Relaxed structures: Fm-3m TiN(100) on P63/mmc AlTi4N3(0001)

7 cells of TiN(100) on 8 of AlTi4N3(0001), with [011] along [11-20]; the film is strained by −0.5% and −1.5% in the plane and +0.6% along its normal. The learned potential PET-MAD placed the film on the substrate, for up to three pairs of terminations. DFT then relaxed up to 6 Å on each side of the interface, with the rest of the substrate held and the rest of the film rigid, and the same atoms of each slab alone.

The interface (8 Al, 66 N and 74 Ti atoms), relaxed in r2SCAN+rVV10:
148
Lattice="2.9785 0 0 0 20.6355 0 0 0 35.84" pbc="T T F"
Al 1.485 0.855 6.758
Al 2.974 3.435 6.758
Al 1.485 6.014 6.758
Al 2.974 8.594 6.758
Al 1.485 11.173 6.758
Al 2.974 13.752 6.758
Al 1.485 16.332 6.758
Al 2.974 18.911 6.758
Ti 2.974 -0.001 8.979
Ti 1.485 2.578 8.979
Ti 2.974 5.158 8.979
Ti 1.485 7.737 8.979
Ti 2.974 10.316 8.979
Ti 1.485 12.896 8.979
Ti 2.974 15.475 8.979
Ti 1.485 18.055 8.979
N 2.975 1.719 10.132
N 1.486 4.298 10.132
N 2.975 6.878 10.132
N 1.486 9.457 10.132
N 2.975 12.037 10.132
N 1.486 14.616 10.132
N 2.975 17.196 10.132
N 1.486 19.775 10.132
Ti 1.482 0.859 11.328
Ti 2.972 3.438 11.328
Ti 1.482 6.018 11.328
Ti 2.972 8.597 11.328
Ti 1.482 11.177 11.328
Ti 2.972 13.756 11.328
Ti 1.482 16.335 11.328
Ti 2.972 18.915 11.328
N 2.973 5.16 12.518
N 2.973 0.003 12.59
N 1.483 2.573 12.552
N 1.483 7.749 12.552
N 2.973 10.307 12.582
N 1.483 12.898 12.597
N 2.973 15.487 12.601
N 1.483 18.071 12.61
Ti 1.483 4.315 13.744
Ti 2.973 1.723 13.823
Ti 2.973 6.883 13.753
Ti 2.973 12.005 13.847
Ti 1.484 9.445 13.855
Ti 1.484 14.632 13.865
Ti 2.973 17.205 13.893
Ti 1.484 19.804 13.896
N 2.973 3.478 14.895
N 1.483 5.978 14.894
N 1.484 0.952 15.042
N 1.484 11.097 15.046
N 2.973 8.543 15.055
N 2.973 13.766 15.069
N 1.484 16.354 15.073
N 2.973 19.005 15.118
Ti 1.483 2.825 16.127
Ti 2.973 5.163 16.087
Ti 1.484 7.518 16.106
Ti 1.484 12.762 16.18
Ti 1.484 18.163 16.241
Ti 2.973 0.237 16.303
Ti 2.973 10.209 16.3
Ti 2.973 15.473 16.277
N 2.973 6.75 17.596
N 2.973 12.404 17.67
N 2.973 3.619 17.821
N 2.973 18.294 18.182
N 2.973 0.569 18.416
Ti 1.484 5.148 18.386
N 2.973 9.67 18.427
N 2.973 15.373 18.415
Ti 1.484 2.027 18.536
Ti 1.484 8.233 18.537
Ti 1.484 11.115 18.607
Ti 1.484 13.954 18.563
Ti 1.484 16.812 18.597
Ti 1.484 19.764 18.592
N 1.484 5.116 20.484
Ti 2.973 0.666 20.583
N 1.484 2.162 20.561
Ti 2.973 3.655 20.557
Ti 2.973 6.583 20.603
N 1.484 8.074 20.56
Ti 2.973 9.568 20.599
N 1.484 11.026 20.634
N 1.484 13.943 20.606
Ti 2.973 15.382 20.605
N 1.484 16.87 20.613
Ti 2.973 18.342 20.591
N 1.484 19.823 20.609
Ti 2.973 12.49 20.713
Ti 1.484 2.156 22.648
Ti 1.484 5.106 22.623
N 2.973 0.682 22.707
N 2.973 3.636 22.663
N 2.973 6.577 22.676
Ti 1.484 8.057 22.659
N 2.973 9.526 22.719
Ti 1.484 10.988 22.697
N 2.973 12.479 22.74
Ti 1.484 13.966 22.7
N 2.973 15.428 22.723
Ti 1.484 16.894 22.684
N 2.973 18.368 22.71
Ti 1.484 19.848 22.68
Ti 2.973 0.684 24.828
N 1.485 2.157 24.797
Ti 2.973 3.632 24.828
N 1.485 5.105 24.797
Ti 2.973 6.58 24.828
N 1.485 8.053 24.797
Ti 2.973 9.528 24.828
N 1.485 11.001 24.797
Ti 2.973 12.476 24.828
N 1.485 13.949 24.797
Ti 2.973 15.424 24.828
N 1.485 16.897 24.797
Ti 2.973 18.372 24.828
N 1.485 19.845 24.797
N 2.975 0.683 26.934
Ti 1.484 2.157 26.914
N 2.975 3.631 26.934
Ti 1.484 5.105 26.914
N 2.975 6.579 26.934
Ti 1.484 8.053 26.914
N 2.975 9.527 26.934
Ti 1.484 11.001 26.914
N 2.975 12.475 26.934
Ti 1.484 13.948 26.914
N 2.975 15.423 26.934
Ti 1.484 16.896 26.914
N 2.975 18.371 26.934
Ti 1.484 19.844 26.914
Ti 2.975 0.682 28.925
Ti 2.975 3.63 28.925
Ti 2.975 6.578 28.925
Ti 2.975 9.526 28.925
Ti 2.975 12.474 28.925
Ti 2.975 15.422 28.925
Ti 2.975 18.37 28.925
N 1.487 2.158 29.118
N 1.487 5.106 29.118
N 1.487 8.054 29.118
N 1.487 11.002 29.118
N 1.487 13.95 29.118
N 1.487 16.898 29.118
N 1.487 19.846 29.118

The strained slab of Fm-3m TiN(100) alone (42 N and 42 Ti atoms), relaxed in r2SCAN+rVV10:
84
Lattice="2.9785 0 0 0 20.6355 0 0 0 24" pbc="T T F"
N 2.976 0.758 6.654
N 2.976 3.706 6.654
N 2.976 6.654 6.654
N 2.976 9.602 6.654
N 2.976 12.55 6.654
N 2.976 15.498 6.654
N 2.976 18.446 6.654
Ti 1.487 2.232 6.837
Ti 1.487 5.18 6.837
Ti 1.487 8.128 6.837
Ti 1.487 11.076 6.837
Ti 1.487 14.024 6.837
Ti 1.487 16.972 6.837
Ti 1.487 19.92 6.837
N 1.487 2.233 8.816
N 1.487 5.181 8.816
N 1.487 8.128 8.816
N 1.487 11.076 8.816
N 1.487 14.024 8.816
N 1.487 16.972 8.816
N 1.487 19.92 8.816
Ti 2.976 0.759 8.866
Ti 2.976 3.707 8.866
Ti 2.977 6.654 8.866
Ti 2.977 9.602 8.866
Ti 2.977 12.55 8.865
Ti 2.977 15.498 8.866
Ti 2.976 18.446 8.866
Ti 1.487 2.233 10.913
Ti 1.487 5.181 10.913
Ti 1.487 8.128 10.913
Ti 1.487 11.076 10.913
Ti 1.487 14.024 10.913
Ti 1.487 16.972 10.913
Ti 1.487 19.92 10.913
N 2.977 0.759 10.976
N 2.977 3.707 10.976
N 2.977 6.655 10.976
N 2.977 9.602 10.976
N 2.977 12.55 10.976
N 2.977 15.498 10.976
N 2.977 18.446 10.976
N 1.488 2.232 13.048
N 1.488 5.18 13.048
N 1.488 8.128 13.048
N 1.488 11.076 13.048
N 1.488 14.024 13.048
N 1.488 16.972 13.048
N 1.488 19.92 13.048
Ti 2.976 0.759 13.079
Ti 2.976 3.708 13.079
Ti 2.976 6.655 13.079
Ti 2.976 9.603 13.079
Ti 2.976 12.551 13.079
Ti 2.976 15.499 13.079
Ti 2.976 18.447 13.079
N 2.978 0.758 15.186
Ti 1.487 2.232 15.165
N 2.978 3.706 15.186
Ti 1.487 5.18 15.165
N 2.978 6.654 15.186
Ti 1.487 8.128 15.165
N 2.978 9.602 15.186
Ti 1.487 11.076 15.165
N 2.978 12.55 15.186
Ti 1.487 14.024 15.165
N 2.978 15.498 15.186
Ti 1.487 16.971 15.165
N 2.978 18.446 15.186
Ti 1.487 19.919 15.165
Ti 0 0.757 17.176
Ti 0 3.705 17.176
Ti 0 6.653 17.176
Ti 0 9.601 17.176
Ti 0 12.549 17.176
Ti 0 15.497 17.176
Ti 0 18.445 17.176
N 1.49 2.233 17.37
N 1.49 5.181 17.37
N 1.49 8.129 17.37
N 1.49 11.077 17.37
N 1.49 14.025 17.37
N 1.49 16.973 17.37
N 1.49 19.921 17.37
